Relaxed surfaces of ZrPb2 (I4/mcm)

Miller indices refer to the conventional cell with roughly a = 7.2 Å, c = 6.0 Å. A slab's termination, or an adsorbate's site, needn't be the most stable one. Unless it was free, the lattice is the bulk crystal's, which may come from another functional.

A (110) slab (24 Pb and 12 Zr atoms), relaxed in r2SCAN:
36
Lattice="6.0811 0 0 0.1972 10.6441 0 0 0 30.7135" pbc="T T F"
Pb 5.407 3.985 8.507
Pb 2.465 9.307 8.507
Pb 3.836 1.325 9.446
Pb 0.894 6.647 9.446
Zr 0.795 1.325 10.056
Zr 2.365 3.986 10.06
Zr 3.935 6.647 10.056
Zr 5.504 9.308 10.06
Pb 5.404 3.986 11.558
Pb 2.462 9.308 11.558
Pb 5.572 0.302 12.674
Pb 2.092 2.352 12.678
Pb 2.63 5.624 12.674
Pb 5.231 7.674 12.678
Pb 5.395 3.991 14.807
Pb 2.453 9.314 14.807
Zr 0.785 1.33 15.354
Zr 2.354 3.992 15.359
Zr 3.924 6.652 15.354
Zr 5.493 9.314 15.359
Pb 3.825 1.331 15.906
Pb 0.884 6.653 15.906
Pb 1.047 2.97 18.036
Pb 3.648 5.02 18.039
Pb 4.186 8.292 18.036
Pb 0.706 10.342 18.039
Pb 3.816 1.336 19.155
Pb 0.874 6.658 19.155
Zr 0.775 1.336 20.654
Zr 2.344 3.997 20.658
Zr 3.914 6.658 20.654
Zr 5.483 9.319 20.658
Pb 5.384 3.997 21.268
Pb 2.442 9.319 21.268
Pb 3.813 1.337 22.206
Pb 0.871 6.659 22.206

A (110) slab (12 Pb and 6 Zr atoms), relaxed in r2SCAN with the first 6 atoms held:
18
Lattice="6.1789 0 0 -3.0894 5.2378 0 0 0 28.6754" pbc="T T F"
Pb 0 0.581 12.738
Pb 0 4.657 12.738
Pb 3.089 2.619 14.776
Zr 1.545 0 15.357
Zr 4.634 0 15.357
Pb 0 2.619 15.938
Pb 3.089 0.625 7.405
Pb 3.089 4.613 7.405
Pb 0 2.619 9.534
Zr 1.545 0 10.125
Zr 4.634 0 10.125
Pb 3.089 2.619 10.414
Pb 3.089 0.503 17.98
Pb 3.089 4.735 17.98
Zr 1.545 0 20.552
Zr 4.634 0 20.552
Pb 0 2.619 20.766
Pb 3.089 2.619 21.236

A (211) slab (20 Pb and 10 Zr atoms), relaxed in r2SCAN:
30
Lattice="6.0811 0 0 -1.3724 9.548 0 0 0 29.1093" pbc="T T F"
Pb 3.917 3.744 7.702
Pb 2.415 0.91 8.085
Zr 0.921 3.823 8.146
Pb 1.801 6.413 9.348
Zr 5.45 1.669 9.467
Pb -0.814 8.576 10.291
Pb 2.409 2.615 10.641
Pb -0.459 4.541 10.723
Zr 2.226 9.061 10.797
Zr 0.669 6.883 12.37
Pb 5.11 1.748 12.505
Pb 3.708 7.127 12.73
Pb 2.212 4.318 13.356
Pb 2.517 0.09 13.648
Zr 5.245 4.655 13.834
Zr 3.778 2.389 15.275
Pb 0.425 6.954 15.462
Pb 0.73 2.725 15.753
Pb 3.942 9.464 16.379
Pb 3.913 5.295 16.605
Zr 2.273 0.161 16.739
Zr -0.657 7.531 18.312
Pb 3.401 2.502 18.387
Pb 0.533 4.429 18.468
Pb 2.383 8.016 18.819
Zr 3.573 5.375 19.643
Pb 1.141 0.631 19.761
Zr 2.021 3.221 20.963
Pb 0.527 6.134 21.025
Pb 5.106 3.3 21.407
